Relaxed point defects in InAl2N3 (Cmc21)

Each is one defect in a periodic cell, named by the atoms that it adds and removes. Nearby atoms may have rearranged, and its site needn't be the most stable one. Unless it was free, the lattice is the bulk crystal's, which may come from another functional.

V in place of one Al atom (Al47In24N72V, charge +2), relaxed in r2SCAN:
144
Lattice="0 -11.2239 5.1991 9.7598 5.6119 5.1991 -9.7598 5.6119 5.1991" pbc="T T T"
In -0.001 -1.06 2.609
Al -1.709 1.913 2.57
V 1.667 1.888 2.589
N 0.002 -4.481 3.015
N 0.046 1.166 3.024
N -1.807 -1.975 3.282
N 1.811 -1.975 3.285
N -3.055 0.832 3.284
N 3.026 0.854 3.262
In -0.048 -10.254 5.165
Al -1.677 -7.498 5.171
Al 1.674 -7.453 5.171
Al -3.204 -4.698 5.175
Al 3.206 -4.689 5.176
In 0 -4.602 5.194
Al -1.683 -1.894 5.18
Al 1.682 -1.895 5.181
In -4.881 -1.805 5.202
In 4.891 -1.812 5.213
Al -6.555 0.913 5.177
Al -3.207 0.911 5.178
Al 3.206 0.916 5.228
Al 6.56 0.911 5.18
Al -8.084 3.718 5.17
Al -1.675 3.726 5.182
Al 1.674 3.721 5.227
Al 8.084 3.718 5.174
In -4.867 3.792 5.201
In 4.892 3.81 5.222
In -0.011 0.983 5.306
N 0.003 -6.747 5.636
N 0.002 -1.137 5.607
N -4.878 1.671 5.619
N 4.876 1.673 5.597
N 0.007 4.479 5.597
N -1.797 -9.251 5.89
N -3.068 -6.448 5.883
N 3.079 -6.449 5.885
N -1.805 -3.642 5.881
N 1.807 -3.64 5.881
N -6.689 -0.835 5.885
N -3.072 -0.834 5.878
N 3.076 -0.832 5.872
N 6.691 -0.834 5.883
N -7.951 1.977 5.881
N -1.81 1.975 5.879
N 1.806 1.97 5.881
N 7.954 1.974 5.879
N -6.688 4.778 5.884
N -3.071 4.778 5.882
N 3.075 4.773 5.873
N 6.698 4.783 5.883
N 1.809 -9.252 5.957
In -0.057 -6.57 7.8
Al -3.219 -6.524 7.774
Al 3.249 -6.508 7.757
In -4.879 -3.803 7.792
In 4.885 -3.802 7.809
Al -1.684 -3.721 7.775
Al 1.679 -3.725 7.774
In 0.001 -1.017 7.82
Al -6.553 -0.92 7.775
Al -3.202 -0.914 7.771
Al 3.206 -0.919 7.776
Al 6.557 -0.918 7.777
In -4.881 1.803 7.806
In 4.885 1.807 7.811
Al -8.08 1.874 7.771
Al -1.682 1.891 7.783
Al 1.68 1.89 7.792
Al 8.083 1.879 7.771
Al -6.554 4.648 7.755
In -0.002 4.615 7.809
Al -3.202 4.694 7.774
Al 3.206 4.695 7.777
Al 6.558 4.697 7.774
In -4.819 7.449 7.8
In 4.875 7.418 7.803
Al -1.665 7.504 7.776
Al 1.682 7.501 7.776
N -4.884 -7.287 8.222
N 4.885 -7.284 8.231
N 0.001 -4.476 8.227
N -4.877 -1.676 8.214
N 4.88 -1.676 8.215
N 0 1.125 8.193
N 4.885 3.94 8.207
N -4.884 3.953 8.224
N 0.004 6.742 8.212
N -1.811 -7.585 8.485
N 1.81 -7.634 8.462
N -6.694 -4.775 8.498
N -3.077 -4.78 8.482
N 3.065 -4.795 8.482
N 6.694 -4.777 8.485
N -7.95 -1.984 8.499
N -1.811 -1.976 8.479
N 1.814 -1.98 8.477
N 7.957 -1.974 8.484
N -6.687 0.828 8.485
N -3.076 0.833 8.482
N 3.076 0.831 8.474
N 6.688 0.832 8.479
N -1.808 3.64 8.478
N 1.807 3.639 8.474
N -3.067 6.443 8.483
N 3.077 6.441 8.481
Al -6.513 -4.724 10.37
Al -3.199 -4.701 10.372
Al 3.203 -4.697 10.376
Al 6.55 -4.696 10.374
In 0.004 -4.602 10.417
Al -1.678 -1.891 10.372
Al 1.684 -1.891 10.373
In -4.865 -1.801 10.383
In 4.878 -1.805 10.405
Al -3.202 0.916 10.377
Al 3.206 0.914 10.371
In 0 0.998 10.393
Al -1.674 3.721 10.373
Al 1.678 3.722 10.371
In 0.003 6.608 10.4
N -4.88 -3.937 10.836
N 4.879 -3.941 10.816
N 0.002 -1.135 10.8
N -4.88 1.671 10.822
N 4.881 1.673 10.811
N 0.002 4.478 10.813
N 0.004 10.101 10.839
N -1.811 -3.639 11.083
N 1.812 -3.638 11.082
N -3.071 -0.833 11.083
N 3.073 -0.83 11.085
N -1.803 1.972 11.077
N 1.808 1.972 11.077
In 0.004 -1.009 12.977
Al -3.192 -0.909 12.975
Al 3.2 -0.918 12.977
Al -1.677 1.895 12.966
Al 1.679 1.889 12.965
In -0.002 4.61 12.993
N 0.005 1.132 13.417
N -1.801 -1.971 13.681
N 1.803 -1.972 13.682

V in place of one Al atom (Al23In12N36V, charge +2), loosely relaxed in HSE06:
72
Lattice="9.7598 0 0 0 0 10.3982 4.8799 -8.4179 5.1991" pbc="T T T"
N 3.079 -0.837 0.671
N 6.68 -0.832 0.671
Al 3.203 -0.961 2.546
In 4.876 -3.796 2.593
Al 8.087 -3.732 2.571
Al 11.443 -3.728 2.569
In 9.759 -1.062 2.59
Al 6.559 -0.917 2.562
N 9.764 -4.488 3.006
N 4.878 -1.66 3.018
N 3.088 -4.774 3.274
N 6.675 -4.777 3.289
N 1.803 -1.965 3.276
N 7.956 -1.974 3.272
In 4.829 -7.455 5.156
Al 8.127 -7.526 5.169
Al 11.432 -7.502 5.166
Al 3.203 -4.688 5.166
Al 6.548 -4.642 5.168
In 9.773 -4.611 5.176
Al 1.676 -1.89 5.173
Al 8.077 -1.886 5.169
In 4.882 -1.797 5.195
N 9.76 -6.733 5.635
N 4.879 -3.93 5.628
N 9.755 -1.128 5.603
N 12.852 -6.449 5.875
N 7.968 -3.647 5.873
N 11.56 -3.64 5.876
N 3.077 -0.83 5.868
N 6.68 -0.834 5.873
N 6.678 -6.446 5.957
Al 8.128 -3.711 7.749
In 9.819 -6.581 7.79
V 6.552 -6.529 7.775
Al 12.952 -6.503 7.757
In 4.826 -3.764 7.782
Al 11.433 -3.716 7.771
In 9.756 -1.016 7.791
Al 3.202 -0.913 7.773
Al 6.558 -0.914 7.768
N 4.949 -7.252 8.208
N 9.764 -4.49 8.231
N 4.882 -1.675 8.218
N 7.903 -7.55 8.443
N 6.681 -4.841 8.447
N 11.589 -7.583 8.47
N 3.082 -4.778 8.474
N 1.798 -1.966 8.47
N 7.95 -1.988 8.474
Al 8.081 -7.496 10.417
Al 11.438 -7.504 10.369
Al 3.202 -4.691 10.372
Al 6.55 -4.696 10.416
In 9.771 -4.609 10.41
Al 1.675 -1.892 10.363
Al 8.073 -1.894 10.37
In 4.89 -1.809 10.393
In 4.872 -7.432 10.482
N 9.754 -6.743 10.788
N 4.884 -3.934 10.8
N 9.757 -1.125 10.825
N 6.676 -6.447 11.078
N 12.84 -6.447 11.068
N 7.958 -3.65 11.066
N 11.566 -3.636 11.074
In 9.766 -6.609 12.983
Al 6.56 -6.525 12.983
Al 12.96 -6.522 12.97
N 4.885 -7.298 13.406
N 7.959 -7.575 13.688
N 11.56 -7.578 13.671

V in place of one Al atom (Al23In12N36V, charge +1, atomic moments summing to 0.9 μB), relaxed in HSE06:
72
Lattice="9.7598 0 0 0 0 10.3982 4.8799 -8.4179 5.1991" pbc="T T T"
N 3.085 -0.84 0.674
N 6.688 -0.837 0.673
In 4.884 -3.808 2.596
Al 8.092 -3.729 2.571
Al 11.443 -3.73 2.57
In 9.765 -1.043 2.593
Al 3.217 -0.948 2.559
Al 6.559 -0.922 2.567
N 9.766 -4.489 3.014
N 4.886 -1.683 3.018
N 3.088 -4.779 3.274
N 6.686 -4.78 3.277
N 1.811 -1.973 3.275
N 7.961 -1.975 3.274
Al 8.111 -7.518 5.165
Al 11.437 -7.505 5.167
In 4.858 -7.438 5.175
Al 3.21 -4.695 5.168
Al 6.555 -4.673 5.165
In 9.769 -4.611 5.187
Al 1.682 -1.894 5.172
Al 8.088 -1.89 5.17
In 4.886 -1.805 5.195
N 9.764 -6.736 5.621
N 4.884 -3.933 5.622
N 9.764 -1.13 5.612
N 6.683 -6.45 5.887
N 12.846 -6.451 5.874
N 7.966 -3.646 5.872
N 11.566 -3.645 5.875
N 3.084 -0.84 5.874
N 6.687 -0.838 5.872
In 9.793 -6.599 7.786
V 6.549 -6.538 7.787
Al 12.951 -6.518 7.763
In 4.857 -3.786 7.789
Al 8.113 -3.71 7.758
Al 11.436 -3.722 7.77
In 9.769 -1.011 7.795
Al 3.212 -0.918 7.773
Al 6.561 -0.916 7.768
N 4.887 -7.296 8.221
N 9.765 -4.49 8.223
N 4.888 -1.682 8.22
N 7.964 -7.583 8.474
N 11.572 -7.587 8.472
N 3.083 -4.779 8.473
N 6.691 -4.783 8.471
N 1.809 -1.972 8.473
N 7.963 -1.974 8.472
Al 8.096 -7.506 10.402
Al 11.437 -7.505 10.371
In 4.876 -7.431 10.443
Al 3.21 -4.696 10.371
Al 6.555 -4.694 10.399
In 9.768 -4.613 10.402
Al 1.681 -1.894 10.367
Al 8.088 -1.893 10.369
In 4.89 -1.809 10.396
N 9.763 -6.74 10.81
N 4.885 -3.933 10.813
N 9.765 -1.129 10.821
N 6.684 -6.451 11.07
N 12.842 -6.45 11.07
N 7.963 -3.646 11.071
N 11.569 -3.643 11.073
In 9.77 -6.611 12.992
Al 6.564 -6.531 12.975
Al 12.968 -6.528 12.97
N 4.888 -7.299 13.407
N 7.966 -7.582 13.676
N 11.567 -7.583 13.671

V in place of one Al atom (Al23In12N36V, atomic moments summing to 1.9 μB), relaxed in HSE06:
72
Lattice="9.7598 0 0 0 0 10.3982 4.8799 -8.4179 5.1991" pbc="T T T"
N 3.087 -0.839 0.672
N 6.681 -0.83 0.676
In 4.877 -3.815 2.597
Al 8.091 -3.719 2.574
Al 11.439 -3.722 2.573
In 9.755 -1.018 2.593
Al 3.229 -0.94 2.568
Al 6.557 -0.916 2.573
N 9.765 -4.478 3.025
N 4.895 -1.703 3.013
N 3.077 -4.782 3.275
N 6.684 -4.77 3.26
N 1.807 -1.969 3.272
N 7.956 -1.973 3.28
Al 8.084 -7.506 5.154
Al 11.433 -7.497 5.168
In 4.874 -7.424 5.187
Al 3.199 -4.695 5.17
Al 6.553 -4.686 5.155
In 9.758 -4.615 5.2
Al 1.677 -1.889 5.17
Al 8.08 -1.886 5.173
In 4.883 -1.811 5.189
N 9.754 -6.742 5.609
N 4.875 -3.935 5.614
N 9.759 -1.136 5.618
N 6.677 -6.445 5.806
N 12.837 -6.448 5.873
N 7.958 -3.64 5.873
N 11.559 -3.64 5.876
N 3.084 -0.846 5.879
N 6.677 -0.829 5.873
In 9.759 -6.604 7.785
V 6.556 -6.533 7.796
Al 12.944 -6.534 7.77
In 4.873 -3.791 7.791
Al 8.096 -3.699 7.769
Al 11.437 -3.718 7.773
In 9.772 -0.993 7.794
Al 3.216 -0.922 7.77
Al 6.564 -0.91 7.771
N 4.821 -7.332 8.241
N 9.763 -4.48 8.217
N 4.891 -1.674 8.219
N 8.024 -7.631 8.507
N 11.543 -7.578 8.472
N 3.077 -4.78 8.471
N 6.683 -4.696 8.501
N 1.809 -1.967 8.475
N 7.974 -1.952 8.472
Al 8.097 -7.508 10.393
Al 11.427 -7.495 10.369
In 4.868 -7.431 10.413
Al 3.197 -4.694 10.37
Al 6.554 -4.676 10.388
In 9.757 -4.614 10.395
Al 1.676 -1.885 10.37
Al 8.084 -1.885 10.369
In 4.888 -1.818 10.395
N 9.76 -6.732 10.831
N 4.87 -3.938 10.822
N 9.759 -1.128 10.815
N 6.679 -6.445 11.063
N 12.833 -6.446 11.073
N 7.967 -3.634 11.08
N 11.556 -3.637 11.074
In 9.766 -6.6 13
Al 6.563 -6.526 12.971
Al 12.966 -6.53 12.967
N 4.884 -7.289 13.402
N 7.969 -7.587 13.658
N 11.563 -7.578 13.673

Mo in place of one In atom (Al24In11MoN36, charge +3), loosely relaxed in r2SCAN:
72
Lattice="9.7598 0 0 0 0 10.3982 4.8799 -8.4179 5.1991" pbc="T T T"
N 3.085 -0.832 0.68
N 6.682 -0.831 0.68
In 4.883 -3.777 2.572
Al 8.099 -3.719 2.56
Al 11.427 -3.719 2.56
Al 3.216 -0.915 2.574
Al 6.552 -0.915 2.573
In 9.764 -1.012 2.708
N 9.763 -4.486 3.003
N 4.885 -1.668 3.014
N 3.08 -4.764 3.271
N 6.685 -4.763 3.273
N 1.81 -1.975 3.266
N 7.958 -1.975 3.265
Al 8.137 -7.55 5.142
Al 11.388 -7.55 5.142
Al 3.236 -4.635 5.134
Al 6.528 -4.635 5.135
Mo 4.883 -7.422 5.211
In 9.763 -4.607 5.18
Al 1.698 -1.905 5.17
Al 8.069 -1.905 5.17
In 4.883 -1.789 5.196
N 9.762 -6.732 5.63
N 4.882 -3.93 5.623
N 9.764 -1.135 5.602
N 6.504 -6.558 5.794
N 13.023 -6.556 5.791
N 7.945 -3.67 5.874
N 11.579 -3.67 5.874
N 3.072 -0.836 5.869
N 6.695 -0.836 5.869
In 9.764 -6.603 7.826
Al 6.541 -6.542 7.826
Al 12.985 -6.541 7.825
In 4.884 -3.792 7.808
Al 8.089 -3.741 7.769
Al 11.438 -3.743 7.769
In 9.764 -1.092 7.755
Al 3.218 -0.917 7.753
Al 6.55 -0.918 7.754
N 4.883 -7.305 8.197
N 9.763 -4.476 8.205
N 4.884 -1.671 8.212
N 7.944 -7.581 8.461
N 11.583 -7.58 8.461
N 3.081 -4.796 8.463
N 6.686 -4.795 8.461
N 1.806 -1.969 8.469
N 7.962 -1.969 8.471
Al 1.741 -1.888 10.345
Al 8.024 -1.889 10.346
Al 8.082 -7.508 10.37
Al 11.443 -7.507 10.37
In 4.883 -7.415 10.391
Al 3.208 -4.692 10.371
Al 6.557 -4.692 10.371
In 9.762 -4.617 10.381
In 4.883 -1.821 10.389
N 9.762 -6.745 10.791
N 4.882 -3.937 10.798
N 9.766 -0.878 10.754
N 6.667 -6.453 11.109
N 12.858 -6.453 11.108
N 7.971 -3.617 11.065
N 11.552 -3.615 11.062
In 9.763 -6.603 12.965
Al 6.626 -6.492 12.992
Al 12.899 -6.492 12.992
N 7.964 -7.588 13.674
N 11.56 -7.588 13.675
N 4.882 -7.277 13.725

Mo in place of one In atom (Al24In11MoN36, charge +1, atomic moments summing to 1.8 μB), relaxed in r2SCAN:
72
Lattice="9.7598 0 0 0 0 10.3982 4.8799 -8.4179 5.1991" pbc="T T T"
N 3.074 -0.83 0.672
N 6.692 -0.828 0.673
In 4.884 -3.797 2.584
Al 8.09 -3.725 2.565
Al 11.438 -3.724 2.564
In 9.764 -1.038 2.608
Al 3.209 -0.916 2.568
Al 6.56 -0.915 2.569
N 9.764 -4.479 3.007
N 4.885 -1.67 3.005
N 3.077 -4.773 3.265
N 6.689 -4.773 3.266
N 1.812 -1.976 3.275
N 7.956 -1.977 3.274
Al 8.103 -7.517 5.149
Al 11.421 -7.515 5.148
Al 3.215 -4.679 5.144
Al 6.548 -4.679 5.145
In 9.762 -4.611 5.191
Al 1.683 -1.895 5.175
Al 8.082 -1.896 5.175
In 4.883 -1.806 5.191
Mo 4.883 -7.413 5.354
N 9.761 -6.74 5.621
N 4.881 -3.945 5.609
N 9.762 -1.13 5.619
N 6.623 -6.483 5.835
N 12.902 -6.483 5.834
N 7.949 -3.654 5.872
N 11.575 -3.654 5.872
N 3.078 -0.837 5.868
N 6.688 -0.835 5.869
In 9.763 -6.608 7.811
Al 6.571 -6.526 7.77
Al 12.958 -6.526 7.77
In 4.884 -3.804 7.798
Al 8.089 -3.724 7.767
Al 11.439 -3.723 7.767
In 9.763 -0.976 7.817
Al 3.213 -0.919 7.758
Al 6.557 -0.918 7.758
N 4.884 -7.302 8.116
N 9.764 -4.477 8.206
N 4.885 -1.676 8.206
N 7.948 -7.585 8.472
N 11.579 -7.582 8.472
N 3.077 -4.79 8.473
N 6.691 -4.788 8.472
N 1.81 -1.97 8.465
N 7.958 -1.971 8.467
Al 1.694 -1.882 10.348
Al 8.07 -1.882 10.349
Al 8.079 -7.504 10.375
Al 11.445 -7.503 10.374
In 4.883 -7.43 10.359
Al 3.207 -4.698 10.375
Al 6.557 -4.698 10.375
In 9.761 -4.611 10.389
In 4.883 -1.81 10.39
N 9.762 -6.744 10.797
N 4.881 -3.937 10.801
N 9.762 -1.016 10.771
N 6.661 -6.458 11.097
N 12.864 -6.457 11.096
N 7.962 -3.624 11.068
N 11.56 -3.624 11.066
In 9.764 -6.605 12.979
Al 6.548 -6.533 13.011
Al 12.981 -6.533 13.011
N 4.884 -7.282 13.643
N 7.964 -7.588 13.667
N 11.564 -7.587 13.667

Mo in place of one In atom (Al24In11MoN36, charge -1, atomic moments summing to 3.3 μB), loosely relaxed in r2SCAN:
72
Lattice="9.7598 0 0 0 0 10.3982 4.8799 -8.4179 5.1991" pbc="T T T"
N 3.085 -0.853 0.679
N 6.684 -0.85 0.677
In 9.764 -1.017 2.524
In 4.885 -3.814 2.609
Al 8.089 -3.719 2.571
Al 11.439 -3.718 2.57
Al 3.208 -0.919 2.571
Al 6.562 -0.917 2.57
N 9.765 -4.476 3.016
N 4.886 -1.675 3.013
N 3.07 -4.774 3.269
N 6.698 -4.774 3.271
N 1.807 -1.966 3.277
N 7.961 -1.967 3.277
Al 8.07 -7.52 5.157
Al 11.451 -7.515 5.157
Al 3.215 -4.714 5.166
Al 6.548 -4.716 5.168
In 9.762 -4.638 5.21
Al 1.668 -1.881 5.174
Al 8.094 -1.883 5.173
In 4.88 -1.798 5.2
Mo 4.888 -7.301 5.32
N 9.76 -6.785 5.58
N 4.88 -3.916 5.615
N 9.76 -1.12 5.635
N 6.807 -6.405 5.893
N 12.718 -6.403 5.889
N 7.954 -3.628 5.865
N 11.569 -3.625 5.864
N 3.073 -0.826 5.873
N 6.69 -0.825 5.872
Al 6.598 -6.514 7.741
Al 12.933 -6.514 7.737
In 9.764 -6.622 7.762
In 4.884 -3.812 7.791
Al 8.087 -3.72 7.756
Al 11.441 -3.72 7.756
Al 3.208 -0.919 7.764
Al 6.561 -0.919 7.764
In 9.764 -0.953 7.876
N 4.886 -7.276 8.083
N 9.765 -4.487 8.197
N 4.885 -1.677 8.21
N 7.961 -7.59 8.485
N 11.569 -7.587 8.484
N 3.076 -4.781 8.483
N 6.692 -4.778 8.484
N 1.82 -1.98 8.468
N 7.947 -1.98 8.47
Al 8.086 -7.495 10.376
Al 11.438 -7.495 10.374
In 4.883 -7.436 10.353
Al 3.211 -4.708 10.375
Al 6.553 -4.707 10.376
In 9.762 -4.589 10.392
Al 1.674 -1.895 10.365
Al 8.092 -1.897 10.366
In 4.884 -1.821 10.398
N 9.761 -6.732 10.808
N 4.881 -3.952 10.817
N 9.763 -1.22 10.783
N 6.668 -6.459 11.081
N 12.857 -6.46 11.078
N 7.937 -3.655 11.077
N 11.586 -3.654 11.076
In 9.763 -6.606 12.997
Al 6.537 -6.537 13.002
Al 12.989 -6.537 13
N 4.882 -7.267 13.514
N 7.96 -7.591 13.657
N 11.566 -7.589 13.656

Mo in place of one In atom (Al24In11MoN36, atomic moments summing to 1 μB), loosely relaxed in r2SCAN:
72
Lattice="9.7598 0 0 0 0 10.3982 4.8799 -8.4179 5.1991" pbc="T T T"
N 3.077 -0.836 0.667
N 6.689 -0.834 0.667
In 9.763 -1.021 2.538
In 4.885 -3.811 2.594
Al 8.09 -3.718 2.563
Al 11.438 -3.717 2.562
Al 3.208 -0.918 2.564
Al 6.562 -0.917 2.564
N 9.765 -4.475 3.009
N 4.885 -1.675 3.004
N 3.069 -4.773 3.262
N 6.699 -4.772 3.264
N 1.809 -1.969 3.268
N 7.958 -1.971 3.268
Al 3.211 -4.694 5.144
Al 6.553 -4.695 5.146
Al 8.096 -7.514 5.152
Al 11.427 -7.513 5.152
In 9.762 -4.615 5.197
Al 1.673 -1.887 5.166
Al 8.089 -1.889 5.167
In 4.884 -1.81 5.192
Mo 4.881 -7.317 5.417
N 9.761 -6.749 5.609
N 4.881 -3.947 5.605
N 9.761 -1.136 5.615
N 6.698 -6.448 5.868
N 12.828 -6.448 5.867
N 7.949 -3.643 5.865
N 11.575 -3.642 5.863
N 3.078 -0.836 5.866
N 6.688 -0.833 5.867
In 9.763 -6.612 7.795
Al 6.578 -6.525 7.77
Al 12.951 -6.525 7.77
In 4.883 -3.815 7.792
Al 8.085 -3.724 7.76
Al 11.444 -3.724 7.759
Al 3.21 -0.923 7.757
Al 6.558 -0.922 7.758
In 9.763 -0.967 7.852
N 4.884 -7.291 8.135
N 9.765 -4.48 8.199
N 4.885 -1.682 8.201
N 7.956 -7.589 8.479
N 11.571 -7.586 8.48
N 3.076 -4.789 8.481
N 6.69 -4.787 8.482
N 1.825 -1.984 8.46
N 7.941 -1.985 8.463
Al 1.677 -1.883 10.342
Al 8.089 -1.883 10.344
Al 8.081 -7.503 10.378
Al 11.443 -7.501 10.378
In 4.883 -7.441 10.369
Al 3.209 -4.704 10.379
Al 6.557 -4.704 10.38
In 9.762 -4.601 10.386
In 4.883 -1.815 10.387
N 9.763 -1.069 10.738
N 9.761 -6.739 10.804
N 4.882 -3.943 10.807
N 6.664 -6.462 11.099
N 12.862 -6.461 11.098
N 7.957 -3.632 11.068
N 11.567 -3.632 11.067
In 9.763 -6.603 12.987
Al 6.531 -6.541 13.022
Al 12.999 -6.541 13.021
N 4.885 -7.295 13.608
N 7.965 -7.592 13.665
N 11.563 -7.589 13.665

Mo in place of one In atom (Al24In11MoN36, charge +2, atomic moments summing to 0.9 μB), relaxed in r2SCAN:
72
Lattice="9.7598 0 0 0 0 10.3982 4.8799 -8.4179 5.1991" pbc="T T T"
N 3.078 -0.826 0.676
N 6.69 -0.823 0.677
In 4.885 -3.787 2.574
Al 8.091 -3.727 2.561
Al 11.436 -3.726 2.559
Al 3.214 -0.913 2.57
Al 6.556 -0.911 2.571
In 9.765 -1.023 2.681
N 9.764 -4.48 3.003
N 4.886 -1.667 3.007
N 3.082 -4.771 3.262
N 6.684 -4.771 3.266
N 1.812 -1.977 3.268
N 7.957 -1.978 3.267
Al 3.23 -4.664 5.135
Al 6.535 -4.669 5.139
Al 8.107 -7.521 5.152
Al 11.413 -7.521 5.151
In 9.762 -4.609 5.186
Al 1.694 -1.901 5.174
Al 8.072 -1.903 5.174
In 4.884 -1.795 5.193
Mo 4.878 -7.47 5.303
N 9.761 -6.736 5.629
N 4.882 -3.931 5.609
N 9.762 -1.131 5.604
N 6.55 -6.51 5.818
N 12.978 -6.506 5.812
N 7.945 -3.663 5.872
N 11.579 -3.663 5.87
N 3.075 -0.836 5.869
N 6.692 -0.833 5.871
In 9.763 -6.604 7.821
Al 6.559 -6.533 7.784
Al 12.969 -6.532 7.786
In 4.884 -3.797 7.797
Al 8.088 -3.732 7.766
Al 11.44 -3.732 7.765
In 9.763 -1.023 7.779
Al 3.217 -0.914 7.757
Al 6.553 -0.913 7.758
N 4.883 -7.305 8.144
N 9.764 -4.473 8.205
N 4.885 -1.672 8.21
N 7.944 -7.582 8.468
N 11.582 -7.579 8.467
N 3.08 -4.793 8.467
N 6.688 -4.792 8.467
N 1.806 -1.967 8.465
N 7.962 -1.967 8.469
Al 1.727 -1.888 10.343
Al 8.039 -1.888 10.347
Al 8.077 -7.504 10.374
Al 11.446 -7.502 10.374
In 4.883 -7.418 10.373
Al 3.208 -4.696 10.373
Al 6.557 -4.697 10.373
In 9.761 -4.616 10.383
In 4.884 -1.811 10.391
N 9.766 -0.954 10.741
N 9.761 -6.745 10.795
N 4.882 -3.935 10.796
N 6.661 -6.456 11.107
N 12.863 -6.455 11.106
N 7.966 -3.62 11.065
N 11.556 -3.618 11.062
In 9.762 -6.604 12.974
Al 6.571 -6.524 13.014
Al 12.956 -6.524 13.012
N 7.963 -7.586 13.676
N 11.562 -7.584 13.676
N 4.883 -7.288 13.705

Mo in place of one In atom (Al24In11MoN36, charge +3), loosely relaxed in HSE06:
72
Lattice="9.7598 0 0 0 0 10.3982 4.8799 -8.4179 5.1991" pbc="T T T"
N 3.09 -0.835 0.677
N 6.676 -0.833 0.677
In 4.884 -3.779 2.57
Al 8.102 -3.718 2.56
Al 11.425 -3.718 2.559
Al 3.218 -0.916 2.575
Al 6.551 -0.915 2.575
In 9.765 -1.003 2.706
N 9.764 -4.491 3.008
N 4.885 -1.675 3.02
N 3.086 -4.761 3.267
N 6.681 -4.761 3.269
N 1.804 -1.971 3.264
N 7.966 -1.971 3.263
Al 8.136 -7.55 5.142
Al 11.388 -7.549 5.142
Al 3.24 -4.638 5.133
Al 6.524 -4.638 5.134
Mo 4.882 -7.421 5.203
In 9.762 -4.608 5.176
Al 1.696 -1.906 5.172
Al 8.07 -1.905 5.171
In 4.883 -1.789 5.192
N 9.761 -6.728 5.632
N 4.881 -3.923 5.625
N 9.763 -1.129 5.615
N 6.478 -6.575 5.783
N 13.048 -6.573 5.781
N 7.948 -3.676 5.871
N 11.576 -3.677 5.871
N 3.077 -0.839 5.867
N 6.689 -0.838 5.867
In 9.764 -6.602 7.819
Al 6.538 -6.544 7.826
Al 12.99 -6.543 7.826
In 4.884 -3.794 7.802
Al 8.087 -3.742 7.768
Al 11.44 -3.743 7.769
In 9.764 -1.097 7.761
Al 3.221 -0.919 7.753
Al 6.547 -0.918 7.754
N 4.884 -7.31 8.214
N 9.764 -4.479 8.208
N 4.885 -1.679 8.218
N 7.95 -7.576 8.457
N 11.577 -7.574 8.456
N 3.088 -4.795 8.459
N 6.68 -4.793 8.458
N 1.802 -1.966 8.47
N 7.965 -1.966 8.472
Al 1.738 -1.884 10.347
Al 8.027 -1.884 10.348
Al 8.084 -7.507 10.37
Al 11.441 -7.506 10.369
In 4.883 -7.417 10.4
Al 3.208 -4.691 10.371
Al 6.556 -4.691 10.371
In 9.761 -4.618 10.377
In 4.882 -1.824 10.388
N 9.762 -6.739 10.797
N 4.882 -3.934 10.805
N 9.764 -0.845 10.755
N 6.663 -6.455 11.109
N 12.862 -6.455 11.108
N 7.976 -3.615 11.06
N 11.545 -3.615 11.058
In 9.764 -6.602 12.962
Al 6.626 -6.492 12.994
Al 12.901 -6.492 12.993
N 7.971 -7.585 13.672
N 11.556 -7.583 13.672
N 4.883 -7.285 13.75

Mo in place of one In atom (Al24In11MoN36, charge +2, atomic moments summing to 0.9 μB), loosely relaxed in HSE06:
72
Lattice="9.7598 0 0 0 0 10.3982 4.8799 -8.4179 5.1991" pbc="T T T"
N 3.086 -0.83 0.676
N 6.681 -0.824 0.677
In 4.883 -3.782 2.577
Al 8.096 -3.726 2.561
Al 11.436 -3.724 2.561
Al 3.217 -0.914 2.573
Al 6.556 -0.911 2.574
In 9.765 -1.018 2.68
N 9.766 -4.486 3.009
N 4.888 -1.671 3.016
N 3.089 -4.766 3.261
N 6.679 -4.763 3.263
N 1.804 -1.97 3.266
N 7.965 -1.974 3.265
Al 3.231 -4.666 5.137
Al 6.53 -4.669 5.139
Al 8.106 -7.523 5.152
Al 11.411 -7.52 5.151
In 9.763 -4.612 5.181
Al 1.691 -1.901 5.176
Al 8.071 -1.903 5.176
In 4.884 -1.8 5.192
Mo 4.878 -7.479 5.285
N 9.759 -6.732 5.633
N 4.88 -3.927 5.619
N 9.76 -1.124 5.613
N 6.524 -6.522 5.81
N 13.002 -6.521 5.803
N 7.951 -3.67 5.867
N 11.573 -3.668 5.869
N 3.081 -0.839 5.868
N 6.686 -0.834 5.87
In 9.762 -6.603 7.817
Al 6.558 -6.532 7.783
Al 12.974 -6.533 7.785
In 4.883 -3.797 7.796
Al 8.092 -3.735 7.766
Al 11.44 -3.733 7.767
In 9.762 -1.026 7.78
Al 3.22 -0.918 7.759
Al 6.552 -0.915 7.761
N 4.886 -7.311 8.148
N 9.766 -4.482 8.211
N 4.887 -1.681 8.218
N 7.95 -7.578 8.465
N 11.577 -7.573 8.464
N 3.086 -4.792 8.465
N 6.682 -4.788 8.463
N 1.799 -1.963 8.462
N 7.968 -1.967 8.467
Al 1.727 -1.884 10.343
Al 8.034 -1.886 10.347
Al 8.076 -7.503 10.375
Al 11.445 -7.5 10.374
In 4.883 -7.419 10.366
Al 3.207 -4.695 10.375
Al 6.554 -4.694 10.373
In 9.763 -4.62 10.381
In 4.884 -1.814 10.389
N 9.763 -0.937 10.741
N 9.76 -6.741 10.801
N 4.879 -3.93 10.806
N 6.653 -6.457 11.107
N 12.872 -6.459 11.106
N 7.974 -3.622 11.06
N 11.548 -3.618 11.06
In 9.762 -6.601 12.972
Al 6.577 -6.521 13.017
Al 12.953 -6.522 13.015
N 7.972 -7.585 13.673
N 11.554 -7.58 13.673
N 4.886 -7.291 13.709
